Relaxed structures from a DFT study of these cases:
- an O vacancy with added N near the interface of amorphous Al2O3 on amorphous InGa3Zn2O8
- an O vacancy near the interface of amorphous Al2O3 on amorphous InGa3Zn2O8

They can include metastable forms and reference structures, such as a clean host or a free molecule. Learned potentials proposed many of the starting structures, and made any amorphous part.

A periodic cell (Al52Ga30In10NO157Zn20, charge -1), relaxed in r2SCAN:
270
Lattice="11 0 0 0 11 0 0 0 25.3497" pbc="T T T"
Ga 8.363 3.897 0.223
O 7.837 9.384 0.213
O 0.267 9.887 0.249
In 2.498 3.888 0.449
Zn 3.592 0.705 0.717
O 5.577 7.178 0.689
Zn 7.505 0.344 0.755
Ga 9.556 9.094 0.915
Ga 5.529 5.212 0.965
Ga 3.432 7.328 0.985
O 5.777 3.173 1.245
O 3.669 5.456 1.151
O 8.915 5.467 1.155
O 1.498 7.715 1.186
In 10.957 6.184 1.266
O 9.043 2.827 1.569
O 0.36 0.959 1.702
O 2.985 2.303 1.73
Zn 10.974 2.844 1.678
O 3.303 10.091 1.713
Zn 1.45 9.712 1.856
O 8.952 10.551 2.13
O 6.234 0.373 2.236
O 0.781 4.454 2.319
O 9.829 7.803 2.315
Ga 6.002 2.122 2.739
O 6.001 5.521 2.774
Zn 8.255 6.402 2.77
O 3.915 7.808 2.754
Ga 10.287 0.379 3.1
O 7.224 8.013 3.087
Zn 8.751 3.715 3.228
Ga 5.597 7.281 3.329
Ga 3.847 9.862 3.446
Ga 2.902 2.037 3.539
O 0.366 9.831 3.546
In 7.251 10.023 3.505
O 0.892 6.705 3.847
O 7.395 2.485 3.864
Zn 4.742 4.545 3.861
Ga 10.688 8.087 3.933
O 4.67 2.555 4.01
O 2.862 0.333 4.114
Ga 1.242 4.791 4.077
O 10.055 1.804 4.248
O 8.761 5.265 4.294
Zn 2.762 7.106 4.266
O 5.388 9.737 4.435
O 1.726 2.926 4.604
O 3.066 5.2 4.634
O 2.897 8.878 4.986
O 8.631 10.665 4.96
O 5.107 7.215 5.138
Zn 1.548 10.321 5.056
Ga 8.311 1.53 5.155
O 5.899 4.399 5.456
O 10.139 8.133 5.66
Zn 10.789 2.822 5.838
O 0.523 4.718 5.831
O 6.606 1.121 6.018
Ga 5.533 2.673 6.042
Ga 4.513 8.789 5.984
In 7.856 4.898 6.207
O 8.836 2.845 6.423
Zn 4.929 5.887 6.433
In 2.421 3.919 6.546
Zn 10.831 6.418 6.535
In 9.1 9.591 6.744
O 3.824 2.285 6.836
O 0.995 10.54 6.815
O 4.446 10.368 7.016
Ga 6.249 10.751 7.203
Zn 2.357 0.878 7.313
O 7.108 9.135 7.256
O 1.008 2.458 7.438
O 9.274 5.755 7.409
O 1.382 7.201 7.412
O 3.66 5.126 7.735
O 6.469 5.945 7.671
O 4.317 7.972 7.784
Ga 1.003 8.939 7.769
N 6.198 3.211 7.908
O 9.02 0.315 8.046
In 7.961 2.137 8.369
O 10.236 8.969 8.484
Ga 4.786 1.964 8.623
Zn 2.889 6.81 8.626
O 6.203 0.71 8.792
Ga 5.342 4.697 8.779
In 6.29 7.693 8.835
Ga 3.985 9.73 8.816
O 3.404 0.703 9.009
O 2.179 9.369 9.074
Ga 0.335 2.685 9.161
Zn 9.343 5.26 9.198
O 9.555 3.29 9.425
O 1.609 3.902 9.796
Ga 9.641 10.967 9.78
O 0.214 0.975 9.942
O 4.552 3.26 9.924
O 8.049 7.124 9.911
Ga 9.692 7.953 9.931
O 5.481 9.372 9.89
O 5.096 6.125 9.96
Zn 1.932 0.073 10.22
O 10.548 6.377 10.25
Zn 6.32 0.015 10.644
O 8.224 1.001 10.555
O 2.494 6.935 10.688
Ga 3.036 3.273 10.859
O 9.798 9.499 11.013
In 1.048 5.399 11.244
O 2.978 9.905 11.379
O 2.427 1.724 11.6
In 9.137 2.577 11.626
Ga 4.306 6.419 11.629
Zn 7.722 6.301 11.695
O 10.951 3.577 11.949
Ga 2.257 8.383 11.947
O 5.34 0.976 12.05
O 8.173 4.46 12.086
O 3.32 4.714 12.051
O 5.991 6.957 12.338
Zn 3.643 0.245 12.55
Ga 1.035 1.508 12.823
O 10.246 1.108 12.864
O 8.464 7.821 12.943
Ga 9.83 9.079 12.854
O 3.481 7.494 13.038
O 0.63 8.305 12.962
O 0.678 5.627 13.317
Ga 6.156 1.885 13.373
Ga 6.689 8.239 13.498
O 1.924 0.05 13.553
O 7.993 2.153 13.615
O 5.936 3.699 13.614
Al 0.04 4.047 13.667
Zn 4.073 4.2 13.726
Al 7.799 4.093 13.788
O 6.582 10.033 13.763
O 1.252 2.835 14.064
Al 0.734 7.063 14.271
O 9.716 10.013 14.437
Ga 9.43 0.947 14.595
O 9.533 4.051 14.576
O 7.485 5.606 14.757
Al 3.749 7.516 14.846
O 4.2 5.713 15.032
O 5.505 1.37 15.094
O 5.775 7.616 15.084
O 3.386 9.318 15.123
Al 2.02 10.48 15.18
O 2.093 6.816 15.311
O 10.343 7.284 15.296
Al 6.473 10.852 15.289
O 3.286 3.438 15.487
Al 5.879 5.79 15.613
Al 8.784 6.486 15.688
Al 1.462 2.522 15.835
O 8.066 0.38 15.899
O 10.542 1.909 15.9
Al 2.554 5.136 15.885
Al 9.971 8.988 15.938
O 2.313 0.975 16.057
Al 4.793 2.703 16.145
O 0.861 4.284 16.12
O 8.294 8.204 16.089
O 0.691 9.657 16.061
Al 9.865 3.585 16.383
O 5.848 4.12 16.452
O 5.771 9.814 16.506
Al 6.618 8.216 16.724
Al 4.106 9.379 16.758
O 8.147 2.875 16.942
O 9.027 5.191 16.907
O 4.114 7.665 17.027
O 6.719 6.37 17.166
Al 7.364 4.421 17.349
Al 8.039 1.217 17.471
O 2.703 5.315 17.628
O 4.383 1.959 17.656
O 2.94 10.214 17.657
O 1.613 2.541 17.815
Al 1.19 9.626 17.794
Al 2.753 1.043 17.927
O 10.261 9.113 18.124
O 10.365 3.468 18.218
Al 1.245 4.353 18.235
Al 2.948 6.987 18.159
O 1.481 7.96 18.242
O 6.612 0.619 18.325
O 9.433 0.818 18.488
O 6.921 8.543 18.454
O 0.958 0.209 18.608
Al 10.996 1.815 18.562
O 0.184 5.744 18.563
Al 7.321 6.837 18.922
Al 9.54 5.058 18.96
Al 10.824 7.438 18.956
O 7.583 4.779 19.073
O 9.064 6.866 19.094
Al 5.218 1.563 19.207
Al 6.459 10.066 19.382
Al 9.538 10.252 19.353
O 4.803 9.357 19.646
O 3.484 0.945 19.672
O 3.541 6.815 19.792
O 1.937 4.264 20.036
O 6.046 2.911 20.132
O 6.035 6.441 20.082
O 8.04 10.079 20.228
O 0.537 1.896 20.28
Al 1.06 0.152 20.496
Al 6.217 4.7 20.522
O 5.797 0.463 20.62
Al 4.983 7.833 20.64
O 2.182 9.747 20.591
O 9.859 4.7 20.682
O 0.267 7.493 20.675
Al 3.863 10.476 20.681
Al 3.009 5.487 20.8
O 10.513 10.325 20.789
Al 1.388 3.057 21.228
O 4.436 4.589 21.376
Al 6.641 1.816 21.492
Al 0.127 5.824 21.541
Al 1.811 8.148 21.532
O 6.333 8.579 21.605
O 1.889 6.253 21.926
O 3.672 8.222 21.887
Al 7.684 9.572 21.895
O 8.321 2.343 21.98
O 7.255 4.878 22.031
Al 8.94 4.211 22.146
O 2.756 2.454 22.248
O 1.094 0.384 22.296
O 0.508 4.006 22.394
O 4 10.944 22.486
Al 10.701 10.167 22.603
Al 4.2 3.396 22.673
O 9.168 9.053 22.727
O 9.852 6.037 22.767
O 7.176 0.101 22.854
O 5.69 2.457 22.854
O 0.886 8.81 23.033
Al 2.566 0.832 23.052
Al 6.633 5.759 23.45
O 5.058 6.375 23.397
Al 8.51 1.357 23.473
Al 4.277 7.901 23.483
Al 5.448 10.808 23.543
Al 9.304 7.467 23.555
O 10.017 0.478 23.871
O 9.32 3.766 23.934
O 7.633 7.106 24.046
Al 0.088 3.979 24.069
O 5.442 9.14 24.139
O 4.087 3.479 24.438
O 2.941 8 24.627
O 2.169 0.554 24.71
Al 5.749 2.599 24.801
O 6.675 4.561 24.827
Al 1.11 8.367 24.778
O 5.171 0.863 24.925
O 7.572 1.919 24.879
O 0.95 5.176 25.013
O 10.316 7.695 24.994
O 0.587 2.598 25.052
Al 6.634 8.199 25.069
Al 0.446 0.748 25.203

A periodic cell (Al52Ga30In10NO157Zn20, charge +2, net moment 1 μB), relaxed in r2SCAN:
270
Lattice="11 0 0 0 11 0 0 0 25.3497" pbc="T T T"
Ga 8.399 3.822 0.175
O 7.852 9.361 0.274
O 0.345 9.893 0.292
In 2.571 3.892 0.421
Zn 7.295 0.266 0.525
Zn 3.663 0.647 0.684
O 5.659 7.179 0.783
Ga 9.623 9.097 0.907
Ga 5.597 5.221 0.981
Ga 3.489 7.321 1.043
O 8.985 5.398 1.077
O 5.856 3.183 1.227
O 3.737 5.441 1.199
In 0.001 6.168 1.171
O 1.557 7.691 1.21
O 9.092 2.734 1.526
Zn 0.029 2.874 1.64
O 0.482 0.995 1.747
O 3.089 2.288 1.688
O 3.386 10.073 1.759
Zn 1.536 9.647 1.886
O 6.32 0.364 2.198
O 9.092 10.478 2.171
O 0.835 4.491 2.315
O 9.917 7.75 2.293
Zn 8.341 6.369 2.639
Ga 6.081 2.099 2.651
O 6.054 5.478 2.847
O 3.981 7.779 2.857
Ga 10.414 0.339 3.091
Zn 8.805 3.547 3.169
O 7.338 7.919 3.185
Ga 5.679 7.257 3.4
In 7.38 9.963 3.363
Ga 2.872 1.994 3.458
Ga 3.935 9.849 3.49
O 0.484 9.798 3.597
O 4.704 2.552 3.932
Zn 4.775 4.564 3.892
Ga 10.75 8.067 3.914
O 7.328 2.455 3.992
O 1.044 6.761 3.976
Ga 1.31 4.866 4.052
O 8.937 5.158 4.107
O 2.946 0.343 4.156
O 10.037 1.755 4.252
O 5.542 9.767 4.375
Zn 2.869 7.187 4.468
O 1.782 2.957 4.557
O 3.173 5.22 4.774
O 8.573 10.61 4.99
O 3.129 8.951 5.149
Zn 1.698 10.304 5.14
Ga 8.343 1.44 5.2
O 5.298 7.22 5.278
Ga 5.555 2.478 5.628
O 10.024 7.978 5.584
Zn 10.881 2.815 5.687
O 6.023 4.303 5.688
O 0.546 4.698 5.792
In 8.047 4.848 5.919
Ga 4.904 8.945 6.017
O 6.747 1.256 6.326
O 8.9 2.82 6.448
Zn 4.904 5.814 6.445
In 2.444 3.932 6.522
Zn 10.791 6.344 6.511
In 8.903 9.374 6.641
O 0.529 10.366 6.624
O 4.088 2.597 6.786
O 4.624 10.569 7.012
O 6.859 9.058 7.143
O 9.186 5.724 7.336
O 0.959 2.524 7.428
O 1.312 7.141 7.412
Zn 1.434 0.643 7.715
Ga 0.761 8.826 7.684
Ga 6.383 10.838 7.669
O 3.618 5.238 7.793
O 6.536 5.968 7.776
O 4.242 8.122 7.9
O 8.495 0.077 8.135
In 8.06 2.182 8.304
O 10.023 8.869 8.416
Ga 4.372 1.964 8.472
N 6.692 4.915 8.645
Ga 3.804 9.904 8.598
O 6.122 1.474 8.814
Zn 2.746 6.957 8.752
O 1.971 9.554 8.84
O 3.082 0.766 8.855
In 6.064 7.936 8.965
Ga 0.239 2.803 9.149
Zn 8.784 5.232 9.126
Ga 4.833 4.859 9.194
O 9.47 3.307 9.415
O 5.575 9.988 9.496
O 0.105 0.911 9.573
O 4.267 3.243 9.814
O 1.473 3.991 9.835
Ga 9.478 10.943 9.792
Ga 9.467 7.975 9.928
O 7.724 7.413 9.989
O 4.664 6.461 10.067
Zn 1.803 0.042 10.303
O 9.972 6.269 10.315
Zn 6.279 0.458 10.644
O 8.19 1.097 10.557
O 1.928 7.016 10.609
Ga 2.819 3.319 10.963
O 9.781 9.517 10.985
In 0.63 5.465 11.216
O 2.967 9.817 11.239
O 2.264 1.665 11.485
In 9.113 2.622 11.723
Zn 7.814 6.352 11.754
Ga 4.369 6.409 11.906
Ga 2.127 8.348 11.9
O 10.905 3.605 12.048
O 5.216 1.093 12.102
O 8.095 4.477 12.087
O 3.438 4.694 12.065
O 6.042 6.965 12.405
Zn 3.632 0.116 12.52
O 10.22 1.028 12.805
Ga 1 1.423 12.856
O 8.466 7.887 12.937
Ga 9.822 9.153 12.875
O 3.415 7.543 13.012
O 0.575 8.358 12.992
O 0.639 5.677 13.303
Ga 6.129 1.896 13.453
O 1.941 10.962 13.503
O 7.979 2.131 13.606
Ga 6.722 8.283 13.573
O 5.943 3.713 13.662
Zn 4.063 4.131 13.786
Al 7.782 4.131 13.813
O 6.537 10.083 13.779
Al 0.136 4.081 13.856
O 1.353 2.77 13.986
Al 0.691 7.098 14.289
O 9.695 10.042 14.472
Ga 9.397 0.95 14.604
O 9.492 4.035 14.559
O 7.476 5.649 14.767
Al 3.729 7.546 14.877
O 4.186 5.738 14.99
O 5.489 1.388 15.148
O 5.761 7.644 15.102
O 3.417 9.343 15.119
Al 2.035 10.472 15.177
O 2.076 6.856 15.293
O 10.322 7.305 15.335
Al 6.455 10.868 15.335
O 3.284 3.454 15.509
Al 5.862 5.819 15.624
Al 8.761 6.517 15.73
O 10.542 1.932 15.841
Al 1.489 2.532 15.791
O 0.819 4.316 15.78
Al 2.512 5.166 15.841
O 8.048 0.403 15.918
O 2.316 0.98 16.028
Al 9.966 9.012 15.987
O 0.705 9.659 16.046
O 8.272 8.244 16.085
Al 4.789 2.733 16.191
Al 9.816 3.582 16.363
O 5.83 4.158 16.474
O 5.769 9.821 16.545
Al 6.622 8.236 16.759
Al 4.108 9.382 16.777
O 8.128 2.893 16.948
O 9.024 5.2 16.913
O 4.077 7.656 17
O 6.727 6.394 17.176
Al 7.354 4.446 17.366
Al 8.023 1.237 17.491
O 2.63 5.314 17.584
O 4.365 1.98 17.683
O 1.609 2.602 17.745
O 2.938 10.23 17.651
Al 1.194 9.642 17.782
Al 2.745 1.057 17.917
Al 2.922 6.98 18.15
O 10.259 9.142 18.096
O 10.39 3.493 18.174
O 1.474 7.978 18.248
O 6.601 0.638 18.341
Al 1.289 4.351 18.369
O 9.44 0.847 18.477
Al 10.997 1.835 18.538
O 6.934 8.554 18.482
O 0.974 0.244 18.575
O 0.216 5.743 18.596
Al 9.553 5.072 18.949
Al 7.34 6.852 18.944
Al 10.837 7.449 18.968
O 7.596 4.799 19.085
O 9.086 6.88 19.076
Al 5.208 1.579 19.225
Al 9.551 10.28 19.344
Al 6.466 10.082 19.401
O 4.804 9.369 19.633
O 3.464 0.959 19.682
O 3.56 6.803 19.764
O 6.052 2.924 20.137
O 2.017 4.25 20.061
O 6.062 6.46 20.113
O 0.572 1.926 20.243
O 8.06 10.111 20.227
Al 1.093 0.174 20.472
Al 6.244 4.713 20.533
O 5.793 0.472 20.633
Al 5.002 7.852 20.63
O 2.198 9.751 20.59
O 9.886 4.712 20.67
O 0.27 7.509 20.69
Al 3.873 10.487 20.672
Al 3.053 5.51 20.828
O 10.544 10.346 20.77
Al 1.438 3.036 21.236
O 4.479 4.623 21.413
Al 6.676 1.82 21.475
Al 0.147 5.829 21.541
Al 1.828 8.157 21.53
O 6.34 8.633 21.606
O 8.36 2.342 21.937
O 1.903 6.264 21.923
O 3.695 8.193 21.888
Al 7.728 9.582 21.889
O 7.292 4.876 22.036
Al 8.973 4.196 22.122
O 1.119 0.422 22.275
O 2.804 2.45 22.257
O 0.55 3.999 22.372
O 4.022 10.925 22.488
Al 10.741 10.182 22.588
Al 4.243 3.393 22.665
O 9.212 9.054 22.719
O 5.726 2.446 22.846
O 9.892 6.009 22.795
O 7.234 0.106 22.859
Al 2.597 0.825 23.041
O 0.941 8.841 23.043
Al 8.595 1.401 23.45
Al 6.681 5.762 23.45
O 5.114 6.4 23.487
Al 9.352 7.467 23.541
Al 4.307 7.913 23.489
Al 5.498 10.788 23.488
O 10.072 0.477 23.886
O 9.378 3.683 23.898
Al 0.14 3.955 24.042
O 7.685 7.108 24.051
O 5.482 9.142 24.156
O 4.145 3.464 24.435
O 2.23 0.539 24.707
O 3.003 8.015 24.672
O 7.612 1.953 24.838
Al 5.805 2.618 24.757
O 6.719 4.56 24.822
Al 1.181 8.393 24.78
O 5.292 0.825 24.93
O 1.022 5.153 24.975
O 10.372 7.717 24.983
O 0.648 2.591 25.058
Al 6.663 8.172 25.067
Al 0.511 0.741 25.22

A periodic cell (Al52Ga30In10NO157Zn20, charge +2, net moment 1 μB), relaxed in r2SCAN:
270
Lattice="11 0 0 0 11 0 0 0 25.3497" pbc="T T T"
Ga 8.39 3.828 0.179
O 7.851 9.37 0.27
O 0.342 9.9 0.302
In 2.562 3.891 0.428
Zn 7.263 0.26 0.512
Zn 3.661 0.631 0.679
O 5.622 7.195 0.752
Ga 9.619 9.106 0.911
Ga 5.588 5.232 0.965
Ga 3.505 7.332 1.041
O 8.99 5.405 1.067
O 5.85 3.174 1.222
O 3.73 5.443 1.207
In 0.005 6.175 1.161
O 1.566 7.698 1.217
O 9.076 2.743 1.536
Zn 0.008 2.879 1.64
O 3.077 2.268 1.673
O 0.475 1.002 1.757
O 3.399 10.059 1.767
Zn 1.543 9.655 1.889
O 6.299 0.328 2.195
O 9.096 10.469 2.197
O 0.85 4.488 2.289
O 9.918 7.75 2.282
Ga 6.077 2.072 2.634
Zn 8.34 6.362 2.635
O 6.064 5.486 2.814
O 4.002 7.773 2.878
Ga 10.413 0.349 3.107
Zn 8.772 3.543 3.186
O 7.338 7.925 3.152
Ga 2.865 1.957 3.441
Ga 5.698 7.243 3.434
In 7.384 9.964 3.385
Ga 3.962 9.826 3.499
O 0.496 9.807 3.604
Zn 4.774 4.538 3.831
O 4.688 2.518 3.896
Ga 10.752 8.079 3.893
O 7.323 2.412 3.972
Ga 1.326 4.842 4.024
O 1.023 6.747 3.975
O 8.909 5.159 4.117
O 2.963 0.313 4.168
O 10.03 1.75 4.279
Zn 2.848 7.17 4.442
O 5.553 9.737 4.415
O 1.789 2.938 4.536
O 3.179 5.214 4.738
O 8.556 10.617 5.025
Zn 1.72 10.264 5.148
Ga 8.327 1.451 5.235
O 3.147 8.905 5.175
O 5.393 7.186 5.32
Ga 5.524 2.467 5.596
O 5.975 4.286 5.56
O 10.046 8.01 5.568
Zn 10.817 2.855 5.708
O 0.558 4.689 5.759
In 8.018 4.858 5.939
Ga 4.9 8.885 6.051
O 6.712 1.268 6.32
Zn 4.898 5.753 6.415
Zn 10.835 6.367 6.419
O 8.861 2.856 6.453
In 2.44 3.897 6.487
In 8.965 9.4 6.666
O 0.593 10.323 6.666
O 4.061 2.536 6.77
O 4.678 10.482 7.084
O 9.243 5.776 7.289
O 6.959 9.022 7.253
O 0.934 2.546 7.425
O 1.33 7.11 7.414
Ga 6.461 10.828 7.633
Zn 1.407 0.686 7.676
Ga 0.805 8.798 7.74
O 3.615 5.189 7.764
O 6.686 5.465 7.753
O 4.341 8.015 7.889
O 8.484 0.186 8.106
Ga 4.33 1.833 8.432
In 7.896 2.37 8.352
O 10.058 8.931 8.448
N 6.552 4.313 8.459
Zn 2.793 6.932 8.707
Ga 3.862 9.795 8.672
O 3.02 0.649 8.81
O 6.047 1.313 8.832
In 6.146 7.839 9.014
O 2.055 9.334 8.953
Zn 9.203 5.365 9.105
Ga 0.228 2.811 9.158
Ga 4.806 4.693 9.152
O 9.488 3.397 9.423
O 0.094 0.915 9.562
O 5.543 9.809 9.657
Ga 9.42 0.027 9.765
O 4.197 3.104 9.788
O 1.487 3.975 9.84
O 7.882 7.142 9.88
O 4.881 6.283 10.008
Ga 9.514 8.022 9.965
O 10.362 6.443 10.233
Zn 1.775 10.99 10.277
O 8.142 1.188 10.54
Zn 6.234 0.398 10.662
O 2.336 6.936 10.746
Ga 2.804 3.243 10.97
O 9.664 9.586 10.99
In 0.818 5.465 11.277
O 2.958 9.855 11.291
O 2.213 1.612 11.49
In 9.104 2.678 11.718
Zn 7.644 6.345 11.761
Ga 4.183 6.47 11.759
O 3.379 4.663 12.037
Ga 2.148 8.405 11.981
O 5.186 1.124 12.104
O 10.897 3.657 12.053
O 8.081 4.521 12.096
O 5.9 7.09 12.289
Zn 3.604 0.164 12.557
O 10.179 1.062 12.802
Ga 0.965 1.4 12.876
O 8.37 7.911 12.888
O 0.522 8.333 12.942
Ga 9.749 9.152 12.871
O 3.382 7.553 13.087
O 0.714 5.672 13.343
Ga 6.106 1.93 13.447
Ga 6.615 8.322 13.519
O 1.904 10.944 13.532
O 7.956 2.17 13.607
O 5.922 3.748 13.656
Zn 4.051 4.193 13.769
Al 7.768 4.151 13.817
O 6.492 10.121 13.767
Al 0.128 4.088 13.86
O 1.328 2.761 13.986
Al 0.693 7.116 14.296
O 9.676 10.055 14.459
Ga 9.368 0.974 14.599
O 9.481 4.063 14.557
O 7.452 5.673 14.755
Al 3.711 7.562 14.917
O 4.158 5.753 15.019
O 5.466 1.415 15.143
O 5.743 7.66 15.091
O 3.405 9.364 15.15
Al 2.023 10.483 15.211
O 2.048 6.888 15.346
O 10.292 7.323 15.295
Al 6.425 10.893 15.33
O 3.26 3.473 15.501
Al 5.843 5.834 15.625
Al 8.739 6.534 15.72
O 10.518 1.945 15.838
Al 1.476 2.546 15.793
O 0.797 4.321 15.788
Al 2.489 5.181 15.85
O 8.024 0.42 15.908
O 2.303 0.998 16.039
Al 9.947 9.026 15.973
O 8.266 8.26 16.095
O 0.679 9.669 16.057
Al 4.763 2.756 16.188
Al 9.805 3.601 16.361
O 5.816 4.173 16.472
O 5.756 9.838 16.543
Al 6.612 8.254 16.753
Al 4.098 9.401 16.806
O 8.115 2.907 16.943
O 9.006 5.219 16.905
O 4.07 7.672 17.013
O 6.713 6.412 17.17
Al 7.34 4.458 17.362
Al 8.006 1.251 17.485
O 2.615 5.321 17.594
O 4.349 2 17.683
O 2.913 10.246 17.659
O 1.59 2.616 17.752
Al 1.169 9.652 17.797
Al 2.727 1.076 17.924
O 10.249 9.152 18.113
O 10.37 3.509 18.176
Al 2.906 6.99 18.153
O 6.586 0.651 18.338
O 1.461 7.989 18.259
Al 1.271 4.364 18.376
O 9.422 0.86 18.474
Al 10.978 1.85 18.542
O 6.916 8.568 18.48
O 0.952 0.259 18.582
O 0.198 5.757 18.597
Al 7.324 6.867 18.94
Al 9.536 5.086 18.952
Al 10.82 7.463 18.977
O 7.582 4.812 19.081
O 9.069 6.893 19.081
Al 5.196 1.593 19.224
Al 9.538 10.297 19.347
Al 6.452 10.094 19.404
O 4.784 9.383 19.623
O 3.45 0.975 19.683
O 3.548 6.814 19.766
O 6.045 2.935 20.137
O 2.001 4.263 20.067
O 6.049 6.471 20.112
O 0.554 1.941 20.247
O 8.048 10.126 20.225
Al 1.073 0.19 20.477
Al 6.232 4.724 20.532
O 5.78 0.483 20.631
Al 4.987 7.865 20.624
O 2.18 9.765 20.59
O 9.873 4.724 20.672
O 0.255 7.518 20.699
Al 3.855 10.498 20.668
Al 3.042 5.52 20.831
O 10.526 10.363 20.778
Al 1.425 3.046 21.24
O 4.467 4.628 21.409
Al 6.669 1.829 21.474
Al 0.136 5.837 21.546
Al 1.815 8.169 21.532
O 6.325 8.655 21.591
O 8.352 2.352 21.936
O 1.893 6.276 21.927
O 3.683 8.21 21.884
Al 7.72 9.593 21.886
O 7.283 4.884 22.034
Al 8.964 4.204 22.124
O 1.104 0.437 22.278
O 2.791 2.462 22.262
O 0.534 4.008 22.373
O 4.008 10.937 22.483
Al 10.729 10.193 22.593
Al 4.233 3.402 22.666
O 9.201 9.06 22.72
O 5.716 2.452 22.845
O 9.88 6.014 22.801
O 7.227 0.117 22.854
Al 2.584 0.835 23.043
O 0.933 8.856 23.046
Al 6.672 5.772 23.446
Al 8.59 1.415 23.453
O 5.104 6.407 23.463
Al 9.344 7.476 23.545
Al 4.299 7.921 23.483
Al 5.489 10.797 23.472
O 10.062 0.482 23.893
O 9.367 3.682 23.9
Al 0.13 3.957 24.044
O 7.675 7.118 24.051
O 5.478 9.152 24.143
O 4.138 3.472 24.437
O 2.221 0.537 24.708
O 2.998 8.024 24.669
O 7.601 1.957 24.84
Al 5.794 2.62 24.756
O 6.71 4.573 24.822
Al 1.18 8.403 24.782
O 5.287 0.824 24.924
O 1.02 5.157 24.967
O 10.372 7.728 24.981
O 0.637 2.594 25.06
Al 6.654 8.188 25.063
Al 0.505 0.746 25.226
